Relaxed point defects in NiSi6Co2 (P-3m1)

Each is one defect in a periodic cell, named by the atoms that it adds and removes. Nearby atoms may have rearranged, and its site needn't be the most stable one. Unless it was free, the lattice is the bulk crystal's, which may come from another functional.

One Co vacancy (Co13Ni7Si42), relaxed in r2SCAN:
62
Lattice="-1.8819 -9.7788 0 -7.5277 6.5192 0 3.7639 0 -9.244" pbc="T T T"
Ni 1.88 -9.738 -9.231
Ni 0.031 -6.529 -9.215
Ni -3.794 -0.024 -9.214
Si -3.771 -4.354 -8.458
Si 1.878 -1.084 -8.453
Si -3.771 2.175 -8.455
Si -0.002 2.172 -8.457
Si -0.001 -4.336 -8.449
Si -1.881 -1.093 -8.444
Si 1.877 -7.605 -8.292
Si 0.046 -6.539 -6.87
Si -1.867 -3.282 -6.891
Si -5.653 -3.21 -6.881
Si 1.888 -3.233 -6.894
Si -3.808 -0.033 -6.871
Si -0.029 -0.007 -6.893
Si -1.887 3.254 -6.884
Co -1.85 -7.593 -6.188
Co 0.028 -4.367 -6.174
Co -3.796 -4.326 -6.188
Co -1.919 -1.101 -6.175
Co 1.889 -1.05 -6.179
Co -3.778 2.134 -6.181
Si 0.007 -8.678 -5.389
Si -1.899 -5.415 -5.388
Si -3.785 -2.172 -5.389
Si -0.002 -2.168 -5.381
Si -5.645 1.071 -5.373
Si -1.862 1.091 -5.386
Si -3.773 4.322 -5.376
Si -1.894 -7.601 -3.877
Si -3.766 -4.359 -3.869
Si -0.003 -4.332 -3.858
Si -5.649 -1.087 -3.927
Si -1.88 -1.086 -3.86
Si -3.766 2.173 -3.862
Si -5.646 5.424 -3.86
Co -1.885 -5.426 -3.084
Co -7.514 -2.16 -3.113
Co -3.792 -2.168 -3.107
Co -0.001 -2.159 -3.06
Co -5.657 1.058 -3.082
Co -1.88 1.093 -3.082
Co -3.759 4.33 -3.056
Si -3.752 -6.523 -2.352
Si -5.655 -3.269 -2.357
Si -1.896 -3.25 -2.378
Si -3.755 0 -2.358
Si 0.008 0.021 -2.366
Si -5.654 3.247 -2.37
Si -7.55 0 -2.341
Si -5.639 -5.448 -0.793
Si -1.881 -5.423 -0.82
Si -7.52 -2.178 -0.839
Si -3.776 -2.172 -0.832
Si -5.667 1.072 -0.808
Si -1.897 1.086 -0.819
Si -7.524 4.362 -0.797
Ni -5.646 -3.266 -0.007
Ni -1.889 -3.244 -0.02
Ni -3.779 -0.008 -0.008
Ni -5.651 3.249 -0.009

One Ni vacancy (Co14Ni6Si42), relaxed in r2SCAN:
62
Lattice="-1.8819 -9.7788 0 -7.5277 6.5192 0 3.7639 0 -9.244" pbc="T T T"
Ni 0.029 -6.527 -9.238
Ni -1.907 -3.279 -9.238
Ni 1.88 -3.227 -9.239
Si 1.888 -7.699 -8.476
Si -3.852 -4.307 -8.486
Si 1.963 -1.03 -8.481
Si 0.001 -4.341 -8.43
Si -1.858 -1.089 -8.438
Si -3.778 2.151 -8.434
Si -0.008 2.196 -8.438
Si 0.002 -6.511 -6.876
Si -5.647 -3.262 -6.895
Si -1.88 -3.26 -6.879
Si 1.883 -3.26 -6.876
Si -3.761 -0.002 -6.883
Si -0.004 0.004 -6.889
Si -1.881 3.252 -6.887
Co -3.784 -4.341 -6.215
Co 0.001 -4.337 -6.161
Co -5.648 -1.11 -6.201
Co -1.873 -1.081 -6.168
Co 1.893 -1.072 -6.207
Co -3.76 2.161 -6.162
Co -0.002 2.177 -6.168
Si -0.009 -8.687 -5.357
Si -1.891 -5.423 -5.39
Si -3.756 -2.173 -5.376
Si 0.009 -2.164 -5.371
Si -5.649 1.075 -5.388
Si -1.878 1.086 -5.359
Si -3.766 4.336 -5.375
Si -1.88 -7.596 -3.869
Si -3.768 -4.345 -3.885
Si 0.004 -4.335 -3.856
Si -5.655 -1.096 -3.873
Si -1.889 -1.087 -3.868
Si -3.755 2.163 -3.854
Si -5.636 5.427 -3.887
Co -1.885 -5.421 -3.082
Co -3.772 -2.179 -3.076
Co -5.647 1.078 -3.083
Co -3.762 4.342 -3.076
Co -7.539 -2.187 -3.037
Co 0.002 -2.15 -3.043
Co -1.862 1.082 -3.029
Si -3.765 -6.511 -2.357
Si -5.642 -3.264 -2.355
Si -1.885 -3.258 -2.361
Si -7.529 0 -2.368
Si -3.766 0 -2.365
Si -5.648 3.251 -2.368
Si 0.001 0.003 -2.349
Si -5.637 -5.456 -0.806
Si -1.868 -5.411 -0.81
Si -7.608 -2.23 -0.763
Si -3.788 -2.171 -0.806
Si -1.794 1.047 -0.758
Si -5.646 1.082 -0.814
Si -7.534 4.439 -0.768
Ni -7.526 -0.033 -0.005
Ni -3.739 0.019 -0.006
Ni -5.674 3.267 -0.006

One Si vacancy (Co14Ni7Si41), relaxed in r2SCAN:
62
Lattice="-1.8819 -9.7788 0 -7.5277 6.5192 0 3.7639 0 -9.244" pbc="T T T"
Ni 1.883 -9.699 -9.213
Ni 0.065 -6.547 -9.208
Ni -3.821 -0.04 -9.218
Si 0.035 -4.362 -8.438
Si -3.774 -4.327 -8.442
Si -1.914 -1.11 -8.446
Si 1.884 -1.043 -8.44
Si -3.78 2.153 -8.442
Si 0.022 2.171 -8.447
Si -0.016 -6.504 -6.873
Si -5.64 -3.279 -6.877
Si -1.873 -3.264 -6.887
Si 1.88 -3.247 -6.886
Si -3.745 0.012 -6.879
Si -0.004 -0.012 -6.884
Si -1.886 3.257 -6.89
Co -5.643 -1.084 -6.266
Co -3.745 -4.359 -6.173
Co 0.003 -4.324 -6.164
Co -1.87 -1.097 -6.174
Co 1.878 -1.097 -6.165
Co -3.773 2.193 -6.169
Co -0.019 2.16 -6.18
Si 0.004 -8.686 -5.418
Si -1.87 -5.441 -5.389
Si -3.769 -2.175 -5.405
Si 0.004 -2.167 -5.355
Si -5.649 1.081 -5.394
Si -1.895 1.08 -5.391
Si -3.758 4.355 -5.369
Si -1.88 -7.604 -3.88
Si -3.761 -4.346 -3.868
Si 0.001 -4.327 -3.863
Si -5.644 -1.086 -3.939
Si -1.878 -1.084 -3.87
Si -3.776 2.169 -3.866
Si -5.634 5.422 -3.862
Co -1.874 -5.424 -3.095
Co -7.507 -2.174 -3.125
Co -3.775 -2.163 -3.09
Co -5.663 1.065 -3.07
Co -1.891 1.086 -3.097
Co -5.629 -5.444 -3.045
Co 0.003 -2.15 -3.031
Si -5.648 -3.258 -2.366
Si -1.887 -3.26 -2.361
Si -3.762 0.005 -2.366
Si -5.643 3.252 -2.357
Si -3.734 -6.531 -2.335
Si -7.552 -0.021 -2.348
Si 0.006 0.038 -2.34
Si -5.614 -5.468 -0.786
Si -1.876 -5.413 -0.821
Si -7.512 -2.184 -0.838
Si -3.765 -2.173 -0.814
Si -5.687 1.074 -0.799
Si -1.898 1.085 -0.822
Si -7.514 4.394 -0.778
Ni -5.62 -3.301 -0.009
Ni -1.863 -3.214 -0.004
Ni -3.81 -0.003 -0.006
Ni -5.647 3.255 -0.001
